Relaxed structures from a DFT study of interstitial P in InAl7N8 (Cm)

They can include metastable forms and reference structures, such as a clean host or a free molecule. Learned potentials proposed many of the starting structures, and made any amorphous part.

A periodic cell (Al28In4N32P, charge -1), relaxed in r2SCAN:
65
Lattice="-5.0701 6.3149 5.4776 5.0701 6.3149 -5.4776 -5.1002 6.3149 -5.4806" pbc="T T T"
Al -0.045 11 -8.156
N -0.738 9.415 -7.43
Al 2.551 9.395 -7.291
Al -2.531 12.586 -7.34
N -0.621 12.603 -7.306
Al -2.612 15.782 -7.302
Al -2.617 9.376 -7.228
N 2.687 6.858 -5.879
In 0.011 9.364 -5.477
N 2.103 9.522 -5.457
In -5.052 12.606 -5.504
N -2.954 12.613 -5.501
Al -0.048 12.612 -5.46
N -3.234 15.757 -5.506
Al -0.762 6.298 -5.446
Al -5.112 9.49 -5.449
N -3.211 9.462 -5.442
Al -2.534 11.014 -4.577
Al -2.532 14.23 -4.622
Al -2.762 7.916 -4.46
Al 2.691 8.029 -4.494
N -5.747 10.946 -4.467
N -0.669 11.107 -4.541
N -5.756 14.268 -4.495
N -0.92 7.855 -4.418
N -5.586 8.057 -4.392
N -5.709 17.187 -4.443
N -3.207 14.232 -2.859
Al -0.02 7.818 -2.794
N -3.157 11.024 -2.758
Al 0.016 10.978 -2.817
Al -5.127 14.181 -2.757
N -3.242 4.676 -2.654
Al -0.049 4.711 -2.721
N 1.931 7.882 -2.724
Al -5.108 11.061 -2.7
N 1.888 4.614 -2.565
Al -5.096 7.91 -2.641
N -3.22 7.878 -2.631
N -0.533 12.585 -2.164
Al -2.433 12.669 -2.11
N -0.713 6.285 -1.963
N -0.575 9.438 -1.853
N -5.798 9.493 -1.929
Al -7.745 12.594 -1.907
N -5.862 12.638 -1.915
N -0.608 3.102 -1.805
Al -2.609 6.273 -1.813
Al -2.482 9.442 -1.823
In -0.205 12.624 -0.07
N -3.167 6.259 0.025
N -2.895 9.29 0.003
Al -0.047 9.412 -0.006
In -4.993 9.601 -0.002
N -8.06 12.597 -0.004
P -3.669 12.27 0.272
Al -2.522 4.737 0.943
N -5.725 7.822 0.927
Al -2.516 7.772 0.943
Al -7.806 10.96 0.998
N -5.981 11.052 1.113
Al -2.467 10.696 1.161
N -3.175 4.685 2.719
Al -5.064 7.899 2.668
N -3.184 7.877 2.728

A periodic cell (Al28In4N32P, charge +1, atomic moments summing to 1.2 μB), relaxed in r2SCAN:
65
Lattice="-5.0701 6.3149 5.4776 5.0701 6.3149 -5.4776 -5.1002 6.3149 -5.4806" pbc="T T T"
Al -0.051 10.995 -8.234
N -0.728 9.444 -7.441
Al -2.62 9.447 -7.287
Al -2.502 12.615 -7.293
N -0.595 12.6 -7.312
N -2.976 6.373 -5.471
N -3.189 9.433 -5.454
In 0.012 9.456 -5.491
N 2.113 9.452 -5.489
N -2.959 12.498 -5.465
In -5.08 12.649 -5.472
Al -0.038 12.561 -5.481
In -5.075 18.864 -5.48
Al -0.014 6.341 -5.446
N 1.89 6.313 -5.431
P -3.734 15.367 -5.216
Al 2.545 7.871 -4.552
N -0.669 7.784 -4.464
Al -2.544 7.911 -4.539
N -5.76 7.953 -4.504
N -5.76 10.931 -4.499
Al -2.55 10.941 -4.538
N -0.688 11.127 -4.478
N -5.965 14.192 -4.386
N -5.926 17.29 -4.43
Al -2.398 13.784 -4.273
N -3.171 4.697 -2.76
Al -5.081 7.837 -2.782
N -3.196 7.851 -2.753
Al -5.083 11.047 -2.772
Al -0.031 7.883 -2.712
N 1.915 7.886 -2.715
N -3.198 11.035 -2.74
Al -0.042 11.037 -2.738
Al -5.151 14.177 -2.706
Al 0.001 4.745 -2.648
N 1.881 4.739 -2.637
N -3.2 14.125 -2.615
N -5.656 9.435 -2.062
Al -7.524 9.526 -2.101
N -0.734 12.591 -1.951
N -0.721 6.318 -1.939
Al -2.638 9.437 -1.923
N -0.727 9.464 -1.87
Al -2.507 3.124 -1.837
N -0.6 3.137 -1.817
Al -2.608 6.301 -1.829
Al -7.597 12.598 -1.821
N -5.683 12.58 -1.798
Al -2.608 12.548 -1.743
N -7.643 9.982 -0.304
Al -0.037 3.127 0.034
N -3.204 6.265 -0.022
N -2.919 9.44 0.008
Al -0.89 9.433 0.038
In -5.177 9.462 -0.028
Al -2.531 4.735 0.883
N -5.658 7.725 1.035
Al -2.713 7.77 1.013
Al -2.694 11.102 1.033
Al -7.433 11.273 1.018
N -5.578 11.194 1.063
N -3.185 4.771 2.668
Al -5.082 7.854 2.818
N -3.212 7.851 2.822

A periodic cell (Al28In4N32P, charge +3), relaxed in r2SCAN:
65
Lattice="-5.0701 6.3149 5.4776 5.0701 6.3149 -5.4776 -5.1002 6.3149 -5.4806" pbc="T T T"
Al 0.068 11.023 -8.159
Al -2.593 9.47 -7.37
N -0.641 9.471 -7.39
N -0.605 12.606 -7.354
Al -2.529 12.652 -7.308
Al -4.726 15.788 -5.655
Al -0.107 6.44 -5.527
N 1.837 6.387 -5.495
N -3.169 9.472 -5.487
N 2.125 9.472 -5.456
Al -0.109 12.502 -5.529
In -5.1 12.69 -5.472
N -2.955 12.666 -5.454
N -2.865 15.787 -5.491
In -5.101 18.882 -5.472
Al -5.103 9.472 -5.44
In 0.024 9.472 -5.422
N -0.712 7.797 -4.46
Al -2.575 7.914 -4.538
Al 2.552 7.897 -4.542
N -5.738 7.961 -4.502
N -5.738 10.982 -4.502
Al -2.576 11.029 -4.538
N -0.713 11.146 -4.46
Al -2.434 14.164 -4.495
N -5.593 14.528 -4.505
N -5.604 17.046 -4.504
Al -5.069 7.882 -2.777
Al -5.069 11.061 -2.777
N -3.111 4.727 -2.73
N -3.177 7.924 -2.706
Al -0.009 7.868 -2.75
N 1.905 7.874 -2.739
N -3.177 11.018 -2.706
Al -0.009 11.076 -2.75
Al -5 14.234 -2.68
N -3.108 14.216 -2.73
Al -0.091 4.765 -2.569
N 1.793 4.813 -2.612
N -5.757 9.471 -2.091
Al -7.625 9.471 -1.965
N -0.745 6.363 -1.922
Al -2.45 9.471 -1.861
N -0.746 12.579 -1.922
N -5.675 12.651 -1.876
Al -2.511 3.157 -1.795
N -0.624 3.158 -1.784
Al -2.61 6.345 -1.823
N -0.517 9.472 -1.83
Al -7.599 12.606 -1.83
Al -2.61 12.598 -1.823
In -5.31 9.474 -0.132
N -3.234 6.241 -0.017
N -8.027 12.592 0.024
N -2.904 9.47 0.069
Al -2.519 4.733 0.936
Al -3.365 7.74 1.018
N -5.486 7.751 1.019
Al -7.503 11.095 0.983
N -5.491 11.195 1.019
Al -3.348 11.202 1.017
P -1.57 9.466 1.284
N -3.165 4.754 2.739
N -3.281 7.814 2.867
Al -5.164 7.864 2.912

A periodic cell (Al28In4N32P, charge +5), relaxed in r2SCAN:
65
Lattice="-5.0701 6.3149 5.4776 5.0701 6.3149 -5.4776 -5.1002 6.3149 -5.4806" pbc="T T T"
Al -0.187 10.983 -8.139
N -0.726 9.392 -7.449
Al -2.597 9.375 -7.294
Al 2.575 9.369 -7.349
Al -2.516 12.624 -7.303
N -0.591 12.583 -7.305
Al -2.645 15.763 -7.341
N -3.23 9.447 -5.488
In -0.057 9.39 -5.474
N 2.049 9.45 -5.531
N -3.021 12.629 -5.506
Al -0.099 12.549 -5.423
N -2.947 15.826 -5.407
Al -2.602 11.033 -4.562
N -0.833 7.586 -4.486
Al 2.519 7.932 -4.525
N -5.767 7.989 -4.454
Al -2.735 7.973 -4.53
N -5.813 10.918 -4.521
N -0.732 11.069 -4.489
N -5.882 14.21 -4.479
Al -2.552 14.153 -4.514
N -5.159 17.122 -4.539
Al -1.547 5.862 -3.877
N -3.06 4.681 -2.981
Al -5.152 10.998 -2.786
N -3.257 11.01 -2.768
Al -0.055 10.983 -2.757
Al -5.132 14.169 -2.789
N -3.225 14.189 -2.762
N 2.01 4.699 -2.651
N 1.845 7.843 -2.727
Al -5.154 7.868 -2.72
N -3.247 7.853 -2.727
Al -0.049 7.859 -2.72
Al 0.143 4.595 -2.548
N -0.847 6.199 -2.087
N -5.827 9.437 -2
N -0.744 12.546 -2.03
N -0.703 9.404 -1.879
Al -2.623 9.472 -1.916
N -5.7 12.583 -1.857
Al -2.621 12.588 -1.939
N -0.595 3.069 -1.814
Al -7.603 12.503 -1.82
Al -2.754 6.352 -1.707
Al -4.94 12.694 -0.18
In -0.301 12.649 -0.066
N -3.051 12.681 -0.05
Al -0.07 3.138 0.031
In -0.026 6.286 -0.035
In -5.253 9.405 -0.038
Al -0.817 9.389 -0.017
N -2.839 9.486 0.028
N -3.243 6.251 0.054
N -8.041 12.287 0.191
P -8.564 10.793 0.848
Al -2.584 4.682 0.947
N -5.736 7.723 1.016
Al -2.652 7.783 1.032
Al -3.188 11.093 0.959
N -5.169 11.203 1.031
N -3.219 4.688 2.762
Al -5.091 7.801 2.755
N -3.2 7.779 2.849

A periodic cell (Al56In8N64P, charge +5), relaxed in r2SCAN:
129
Lattice="-10.1702 -6.3149 -0.003 10.1702 -6.3149 0.003 0.0301 -6.3149 10.9582" pbc="T T T"
N 1.938 -9.475 0.034
In 5.09 -9.466 0.03
In -10.161 -6.319 0.01
N -8.047 -6.317 0.008
Al 5.077 -6.313 0.043
N 7.019 -6.317 0.038
N -2.971 -3.162 0.021
N 1.918 -3.157 0.02
In 5.083 -3.165 0.007
Al -0.001 -9.489 0.055
Al -5.161 -6.319 0.096
N -3.206 -6.319 0.099
Al -0.023 -3.163 0.055
Al 2.543 -7.886 0.937
Al 2.543 -4.728 0.949
Al -2.544 -11.059 0.954
Al 2.54 -11.053 0.957
N -0.674 -10.942 1.01
N -0.67 -8.013 0.994
Al -7.632 -7.899 0.959
Al -2.541 -7.917 0.97
Al 7.634 -7.892 0.964
N -5.756 -7.801 1.023
N 4.415 -7.769 1.009
N 4.424 -4.851 1.008
N -5.757 -4.841 1.028
Al -2.548 -4.712 1.001
N -0.674 -4.646 0.99
N -0.663 -1.697 1.017
Al -0.017 -11.058 2.728
Al -0.026 -7.907 2.738
N 1.874 -7.898 2.743
Al 5.064 -7.889 2.734
Al -0.007 -4.714 2.735
N 1.898 -4.702 2.748
Al 5.074 -4.745 2.739
Al 0.013 -1.613 2.74
N -3.176 -11.106 2.814
N 1.885 -11.048 2.761
N -8.255 -7.901 2.767
Al -5.086 -7.886 2.755
N -3.168 -7.886 2.767
N 6.974 -7.89 2.79
Al -5.092 -4.758 2.754
N -3.181 -4.735 2.803
N -0.699 -9.493 3.519
N -5.751 -6.316 3.526
N 4.349 -6.327 3.474
N -0.705 -3.159 3.517
Al -2.478 -12.691 3.649
Al 2.545 -12.628 3.624
Al -7.58 -9.465 3.647
Al -2.6 -9.475 3.628
Al 2.527 -9.464 3.555
N 4.441 -9.473 3.616
Al 7.598 -9.461 3.639
Al -2.488 -6.314 3.643
N -0.572 -6.312 3.642
Al 2.444 -6.3 3.59
N -0.58 -12.647 3.671
N -5.653 -9.481 3.664
Al 0.18 -12.673 5.388
In -0.015 -9.607 5.442
In 4.844 -6.207 5.416
N 2.029 -12.596 5.473
Al 4.484 -9.536 5.452
N -8.031 -9.449 5.484
Al -5.128 -9.41 5.493
N -3.144 -9.418 5.484
N 2.256 -9.442 5.512
In -5.008 -6.313 5.472
N -2.884 -6.293 5.498
Al -0.05 -6.259 5.457
N 1.964 -6.26 5.484
In 0.009 -3.153 5.463
N 7.141 -9.413 5.563
N -2.977 -12.897 5.678
P 6.695 -8.091 6.344
Al 2.592 -14.201 6.44
Al -2.686 -10.89 6.45
N 5.029 -8.051 6.442
Al -2.46 -7.858 6.441
Al 1.971 -7.835 6.437
N -0.315 -14.051 6.531
N -0.78 -11.308 6.504
Al 2.568 -11.109 6.492
Al 7.697 -11.057 6.48
Al -7.629 -10.985 6.455
N 4.421 -10.983 6.527
N -5.708 -10.888 6.523
N -5.705 -7.977 6.498
N -0.46 -7.827 6.471
N -0.61 -4.841 6.508
Al -1.595 -12.998 7.149
N -3.073 -14.216 8.014
Al 5.119 -11.041 8.246
N 7.027 -11.02 8.244
Al -5.053 -7.9 8.236
N -3.114 -7.909 8.226
Al 0.05 -4.775 8.248
Al 0.212 -14.307 8.298
N 2.045 -14.195 8.286
N -8.211 -11.063 8.255
N -3.164 -11.055 8.251
Al 0.008 -11.054 8.272
N 1.887 -11.084 8.251
Al -5.099 -11.02 8.267
Al -0.021 -7.883 8.309
N 1.926 -7.87 8.274
Al 5.008 -7.905 8.328
N -0.808 -12.698 8.904
N -5.726 -9.466 9.017
N 4.385 -9.476 8.986
N -0.691 -6.314 9.007
Al -2.398 -15.848 9.131
N -0.509 -15.809 9.15
N -0.571 -9.494 9.145
Al 2.572 -15.797 9.173
Al -7.571 -12.613 9.157
N -5.62 -12.633 9.151
Al 2.664 -12.631 9.158
N 4.569 -12.617 9.151
Al 7.594 -12.626 9.156
Al 2.492 -9.485 9.152
Al -2.482 -9.437 9.171
Al -2.688 -12.524 9.317
N -2.941 -15.775 10.925
In 0.028 -12.646 10.947
N 2.124 -12.62 10.95

A periodic cell (Al28In4N32P, charge +5), relaxed in HSE06:
65
Lattice="-5.0701 6.3149 5.4776 5.0701 6.3149 -5.4776 -5.1002 6.3149 -5.4806" pbc="T T T"
Al 0.014 10.99 -8.141
N -0.707 9.458 -7.384
Al -2.568 9.428 -7.25
P -2.456 12.629 -7.254
N -0.769 12.629 -7.278
Al 2.555 9.402 -7.246
N -2.916 12.629 -5.661
N -2.787 6.313 -5.475
In 0.056 9.438 -5.436
N 2.15 9.432 -5.414
Al -5.039 9.479 -5.398
N -3.102 9.473 -5.426
In -5.067 12.63 -5.434
Al -5.039 15.78 -5.398
N -3.102 15.784 -5.425
N 2.122 6.315 -5.301
Al 2.793 7.939 -4.558
N -5.715 10.935 -4.473
Al -2.502 11.033 -4.504
N -0.652 11.135 -4.46
Al -2.503 14.224 -4.504
N -5.716 14.323 -4.473
N -0.545 7.703 -4.36
Al -2.581 7.943 -4.426
N -5.557 7.991 -4.425
N -5.563 17.266 -4.424
Al 0.885 6.319 -3.918
N 1.946 4.987 -2.654
N 1.954 7.642 -2.655
Al -5.052 7.952 -2.664
Al -5.09 11.035 -2.725
N -3.176 11.071 -2.707
Al -0.018 11.082 -2.715
Al -5.089 14.222 -2.726
N -3.175 14.187 -2.706
N -3.144 4.711 -2.626
N -3.139 7.917 -2.627
Al -0.2 4.631 -2.527
Al -0.222 7.996 -2.528
Al -7.674 12.627 -2.001
N -0.66 6.312 -1.934
N -5.777 9.482 -1.908
N -5.758 12.629 -1.919
N -0.675 12.628 -1.915
Al -2.582 6.312 -1.761
Al -7.64 9.512 -1.773
Al -2.519 9.543 -1.766
Al -2.583 12.63 -1.772
N -0.583 3.075 -1.731
N -0.587 9.553 -1.729
Al -5.946 12.629 -0.122
N -3.146 6.314 0.047
In -5.019 9.506 0.041
In -10.045 12.626 -0.016
Al -5.077 6.313 0.122
N -2.924 9.511 0.064
Al -2.282 11.005 0.92
Al -2.503 4.722 0.954
N -5.723 7.806 1.018
Al -2.504 7.907 0.954
Al -7.649 10.998 1.055
N -5.615 11.242 1.119
N -3.184 4.695 2.748
N -3.184 7.932 2.749
Al -5.088 7.86 2.763

A periodic cell (Al28In4N32P, charge +4, net moment 1 μB), relaxed in HSE06:
65
Lattice="-5.0701 6.3149 5.4776 5.0701 6.3149 -5.4776 -5.1002 6.3149 -5.4806" pbc="T T T"
Al 0.076 11.049 -8.169
N -0.723 9.472 -7.501
N -0.607 12.606 -7.355
Al -2.659 9.471 -7.268
Al -2.527 12.645 -7.311
Al -4.692 15.787 -5.678
N -2.969 6.284 -5.452
Al -0.11 6.442 -5.534
N 1.835 6.396 -5.5
In -0.009 9.471 -5.474
N 2.088 9.471 -5.47
Al -0.11 12.501 -5.534
N -2.969 12.659 -5.452
N -2.843 15.787 -5.49
Al -5.126 9.471 -5.415
N -3.192 9.472 -5.442
N -0.717 7.81 -4.481
Al -2.582 7.911 -4.513
Al 2.54 7.899 -4.544
N -5.748 7.957 -4.49
N -5.748 10.986 -4.49
Al -2.582 11.032 -4.512
N -0.717 11.133 -4.481
Al -2.438 14.151 -4.49
N -5.593 14.515 -4.509
N -5.594 17.057 -4.509
Al -5.064 7.884 -2.767
Al -0.008 7.866 -2.765
Al -5.064 11.059 -2.767
Al -0.008 11.077 -2.765
N -3.109 4.723 -2.727
N -3.168 7.925 -2.676
N 1.903 7.869 -2.739
N -3.168 11.017 -2.675
Al -4.994 14.209 -2.691
N -3.109 14.22 -2.727
Al -0.08 4.753 -2.576
N 1.833 4.771 -2.635
N -5.749 9.472 -2.085
Al -7.617 9.472 -1.986
N -0.727 6.355 -1.931
N -0.727 12.588 -1.931
N -5.677 12.652 -1.877
Al -2.497 3.157 -1.794
N -0.609 3.157 -1.774
Al -2.597 6.338 -1.816
Al -2.431 9.471 -1.844
N -0.505 9.471 -1.83
Al -7.598 12.613 -1.833
Al -2.597 12.605 -1.817
In -5.37 9.472 -0.12
N -3.235 6.232 -0.022
In -0.005 6.353 0
In -0.005 12.59 0
N -2.856 9.471 0.186
Al -2.53 4.729 0.934
Al -3.388 7.725 1.006
N -5.477 7.754 1.013
Al -7.508 11.107 0.989
N -5.478 11.19 1.012
Al -3.385 11.217 1.006
P -1.494 9.471 1.253
N -3.167 4.76 2.739
N -3.238 7.857 2.842
Al -5.151 7.875 2.902

A periodic cell (Al28In4N32P, charge +3), relaxed in HSE06:
65
Lattice="-5.0701 6.3149 5.4776 5.0701 6.3149 -5.4776 -5.1002 6.3149 -5.4806" pbc="T T T"
Al 0.23 11.203 -8.115
N -0.326 9.459 -7.581
Al -3.273 9.459 -7.336
Al -2.548 12.644 -7.302
N -0.6 12.626 -7.285
Al -2.607 15.773 -7.344
Al -4.997 15.774 -5.582
N 1.896 6.315 -5.462
N -3.222 9.459 -5.455
In -0.021 9.459 -5.473
N 2.099 9.459 -5.489
In -5.1 12.616 -5.47
N -3.014 12.636 -5.462
N -3.134 15.774 -5.457
In -5.1 18.931 -5.471
Al -0.053 6.315 -5.443
Al -5.175 9.459 -5.361
Al -0.053 12.602 -5.443
N -0.693 7.784 -4.491
N -5.781 7.949 -4.451
Al -2.576 7.882 -4.534
Al 2.512 7.884 -4.522
N -5.781 10.969 -4.451
Al -2.576 11.035 -4.534
N -0.693 11.134 -4.491
Al -2.505 14.182 -4.546
N -5.773 14.433 -4.33
N -5.774 17.115 -4.331
P -6.366 15.773 -3.428
N -3.023 4.752 -2.709
Al -0.129 4.837 -2.722
N 1.763 4.842 -2.689
Al -5.109 7.915 -2.715
N -3.203 7.907 -2.726
Al -0.013 7.887 -2.747
N 1.888 7.878 -2.723
Al -5.108 11.003 -2.715
N -3.203 11.01 -2.726
Al -0.013 11.03 -2.747
N -3.022 14.165 -2.709
Al -4.839 14.029 -2.637
N -5.81 9.459 -1.969
N -0.725 6.393 -1.905
N -0.725 12.524 -1.905
Al -2.445 3.144 -1.81
N -0.473 3.144 -1.8
Al -2.573 6.379 -1.807
Al -2.526 9.459 -1.841
N -0.593 9.459 -1.822
Al -2.573 12.539 -1.806
Al -7.618 12.589 -1.825
N -5.67 12.607 -1.808
N -3.174 6.287 0.015
In -5.119 9.46 -0.025
N -3.002 9.459 -0.007
N -8.084 12.597 0.015
Al -7.576 11.051 0.931
Al -2.557 4.719 0.956
N -5.721 7.759 0.992
Al -2.761 7.843 0.961
Al -2.76 11.074 0.961
N -5.721 11.159 0.992
N -3.182 4.724 2.755
Al -5.2 7.765 2.756
N -3.308 7.761 2.789

A periodic cell (Al28In4N32P, charge +2, net moment 1 μB), relaxed in HSE06:
65
Lattice="-5.0701 6.3149 5.4776 5.0701 6.3149 -5.4776 -5.1002 6.3149 -5.4806" pbc="T T T"
Al 0.014 11.029 -8.12
N -0.725 9.456 -7.418
Al -2.61 9.428 -7.256
Al -2.509 12.628 -7.301
N -0.595 12.632 -7.291
Al -2.61 15.821 -7.289
In 5.035 6.316 -5.479
In 0.025 9.408 -5.474
N 2.132 9.419 -5.455
Al -5.092 9.5 -5.463
N -3.172 9.46 -5.454
In -5.068 12.633 -5.488
N -2.964 12.631 -5.467
Al -5.1 15.752 -5.478
N -3.191 15.795 -5.495
Al -0.031 12.626 -5.448
N 2.427 6.288 -4.874
Al -2.525 11.012 -4.628
Al -2.529 14.265 -4.648
N -5.759 10.948 -4.5
N -0.66 11.132 -4.493
N -5.765 14.315 -4.499
N -0.747 7.786 -4.446
N -5.587 8.043 -4.429
Al -2.649 7.961 -4.447
N -5.58 17.213 -4.426
Al 2.734 8.07 -4.326
Al -5.15 11.032 -2.763
N -3.184 11.026 -2.784
Al 0.014 11.022 -2.764
Al -5.128 14.237 -2.763
N -3.18 14.289 -2.844
Al -0.028 4.747 -2.708
Al -5.056 7.918 -2.655
Al -0.011 7.862 -2.728
N 1.912 7.911 -2.655
N -3.183 4.711 -2.625
N 1.9 4.699 -2.617
N -3.168 7.927 -2.639
Al -2.382 12.685 -2.422
N -0.691 6.313 -1.951
Al -7.713 12.633 -1.954
N -0.605 12.634 -2.007
N -5.789 9.49 -1.94
N -5.804 12.642 -1.892
Al -2.473 3.14 -1.814
N -0.573 3.144 -1.809
Al -2.573 6.316 -1.8
Al -2.468 9.49 -1.81
N -0.573 9.474 -1.831
P -3.66 12.344 -0.525
N -3.156 6.313 0.026
In -5.054 9.526 0.011
N -2.935 9.525 0.033
N -7.986 12.621 -0.001
Al -6.016 12.579 0.031
Al -2.53 4.741 0.916
Al -2.531 7.875 0.925
N -5.73 7.799 0.985
Al -7.766 10.954 1.04
N -5.891 11.083 1.084
Al -2.321 10.831 1.221
N -3.173 4.728 2.716
Al -5.052 7.929 2.715
N -3.175 7.909 2.723

A periodic cell (Al28In4N32P, charge +1, net moment 2 μB), relaxed in HSE06:
65
Lattice="-5.0701 6.3149 5.4776 5.0701 6.3149 -5.4776 -5.1002 6.3149 -5.4806" pbc="T T T"
Al 0.015 11.011 -8.122
N -0.719 9.437 -7.415
Al -2.61 9.42 -7.28
Al -2.514 12.623 -7.328
N -0.597 12.623 -7.305
Al -2.61 15.825 -7.281
In 0.036 9.373 -5.469
Al -5.087 9.508 -5.473
N -3.178 9.464 -5.487
In -5.054 12.623 -5.485
N -2.951 12.623 -5.494
Al -0.026 12.623 -5.459
Al -5.087 15.738 -5.473
N -3.178 15.782 -5.488
Al -0.907 6.307 -5.442
N 2.147 9.423 -5.449
N 2.55 6.308 -4.822
Al -2.511 11.004 -4.642
Al -2.511 14.242 -4.643
N -5.761 10.946 -4.499
N -0.641 11.123 -4.517
N -5.761 14.3 -4.499
N -0.829 7.831 -4.398
Al -2.698 7.967 -4.447
N -5.553 8.06 -4.422
N -5.553 17.185 -4.423
Al 2.757 8.078 -4.305
N -3.174 10.984 -2.855
N -3.174 14.262 -2.856
Al -5.126 11.035 -2.758
Al -0.002 11.021 -2.772
Al -5.127 14.21 -2.758
Al -0.028 4.742 -2.719
Al -0.029 7.874 -2.719
N -3.179 4.701 -2.623
N 1.901 4.689 -2.645
Al -5.054 7.92 -2.644
N -3.179 7.915 -2.623
N 1.901 7.926 -2.645
Al -2.458 12.623 -2.33
N -0.64 12.623 -2.013
N -0.685 6.308 -1.947
N -5.789 9.493 -1.937
Al -7.715 12.623 -1.95
N -5.833 12.623 -1.917
Al -2.478 3.12 -1.819
N -0.578 3.136 -1.818
Al -2.569 6.308 -1.799
Al -2.478 9.496 -1.818
N -0.578 9.479 -1.818
P -3.701 12.626 -0.404
N -3.152 6.308 0.024
N -2.924 9.508 0.029
In -5.034 9.558 0.009
N -7.998 12.623 -0.003
In -0.071 12.623 0.002
Al -2.529 4.742 0.922
Al -2.53 7.874 0.922
N -5.711 7.808 0.96
Al -7.768 10.963 1.031
N -5.899 11.1 1.081
Al -2.314 10.853 1.173
N -3.189 4.722 2.717
Al -5.073 7.909 2.705
N -3.19 7.895 2.717

A periodic cell (Al28In4N32P, net moment 1 μB), relaxed in HSE06:
65
Lattice="-5.0701 6.3149 5.4776 5.0701 6.3149 -5.4776 -5.1002 6.3149 -5.4806" pbc="T T T"
Al 0.017 11.004 -8.112
N -0.72 9.428 -7.406
Al -2.521 12.623 -7.358
Al -2.613 9.413 -7.286
N -0.602 12.623 -7.309
Al -2.614 15.833 -7.286
In 0.041 9.345 -5.461
Al -5.083 9.513 -5.471
N -3.178 9.463 -5.501
In -5.042 12.623 -5.482
N -2.94 12.623 -5.513
Al -0.026 12.623 -5.466
Al -5.083 15.733 -5.471
N -3.178 15.782 -5.501
Al -0.807 6.308 -5.404
N 2.153 9.419 -5.448
N 2.68 6.308 -4.829
Al -2.5 11 -4.655
Al -2.5 14.246 -4.655
Al -2.726 7.952 -4.455
N -5.765 10.952 -4.503
N -0.628 11.116 -4.534
N -5.765 14.294 -4.503
N -0.87 7.851 -4.369
N -5.526 8.089 -4.403
N -5.526 17.156 -4.403
Al 2.766 8.053 -4.308
N -3.175 10.961 -2.896
N -3.176 14.285 -2.896
Al -5.119 11.04 -2.76
Al -0.013 11.033 -2.776
Al -5.119 14.206 -2.76
Al -0.038 4.733 -2.716
Al -0.038 7.883 -2.716
N -3.182 4.704 -2.61
N 1.89 4.678 -2.647
Al -5.053 7.927 -2.634
N -3.182 7.911 -2.61
N 1.89 7.939 -2.647
Al -2.526 12.623 -2.294
N -0.672 12.623 -2.038
N -0.681 6.308 -1.941
N -5.79 9.502 -1.929
Al -7.705 12.623 -1.918
N -5.826 12.623 -1.921
Al -2.483 3.113 -1.827
N -0.582 3.127 -1.814
Al -2.568 6.308 -1.797
Al -2.483 9.502 -1.827
N -0.582 9.489 -1.814
P -3.662 12.623 -0.39
N -3.152 6.308 0.024
N -2.918 9.512 0.03
In -5.029 9.587 0.017
N -8.02 12.623 0
In -0.155 12.623 0.001
Al -2.533 4.741 0.924
N -5.698 7.815 0.944
Al -2.533 7.875 0.924
Al -7.796 10.978 1.022
N -5.94 11.08 1.109
Al -2.304 10.878 1.17
N -3.194 4.73 2.718
Al -5.083 7.898 2.701
N -3.194 7.886 2.718

A periodic cell (Al28In4N32P, charge -1), relaxed in HSE06:
65
Lattice="-5.0701 6.3149 5.4776 5.0701 6.3149 -5.4776 -5.1002 6.3149 -5.4806" pbc="T T T"
Al 0.006 10.995 -8.108
N -0.721 9.421 -7.398
Al -2.523 12.623 -7.399
Al -2.614 9.411 -7.294
N -0.605 12.623 -7.318
Al -2.614 15.835 -7.294
N -2.979 6.308 -5.473
In 4.883 6.308 -5.473
In 0.076 9.277 -5.463
Al -5.086 9.526 -5.468
N -3.183 9.47 -5.514
In -5.017 12.623 -5.475
N -2.917 12.623 -5.54
Al -0.02 12.623 -5.472
Al -5.086 15.72 -5.468
N -3.183 15.775 -5.514
Al -0.786 6.308 -5.38
N 2.181 9.458 -5.446
N 2.73 6.308 -4.788
Al -2.475 10.998 -4.671
Al -2.476 14.248 -4.671
N -0.604 11.096 -4.557
Al -2.762 7.953 -4.455
N -5.75 10.966 -4.486
N -5.75 14.28 -4.486
N -5.513 8.108 -4.401
N -5.514 17.138 -4.401
N -0.921 7.859 -4.342
Al 2.753 8.044 -4.345
N -3.158 10.958 -2.923
N -3.158 14.287 -2.923
Al -0.02 11.033 -2.788
Al -0.05 4.731 -2.716
N 1.879 4.666 -2.664
Al -0.05 7.886 -2.715
N 1.879 7.95 -2.663
Al -5.101 11.052 -2.735
Al -5.101 14.193 -2.735
N -3.197 4.705 -2.599
Al -5.063 7.935 -2.631
N -3.197 7.911 -2.599
Al -2.552 12.623 -2.252
N -0.681 12.623 -2.05
N -0.68 6.308 -1.928
N -5.791 9.51 -1.921
Al -7.713 12.623 -1.902
N -5.848 12.623 -1.921
Al -2.486 3.11 -1.828
N -0.585 3.126 -1.812
Al -2.571 6.308 -1.794
Al -2.486 9.505 -1.828
N -0.585 9.49 -1.812
P -3.688 12.622 -0.369
N -3.145 6.308 0.027
N -2.889 9.472 0.032
In -4.994 9.654 0.015
Al -2.52 4.753 0.934
N -5.674 7.835 0.92
Al -2.52 7.863 0.934
Al -7.832 10.977 1.022
Al -2.318 10.888 1.133
N -5.991 11.072 1.136
N -3.2 4.736 2.721
Al -5.09 7.898 2.69
N -3.2 7.88 2.721
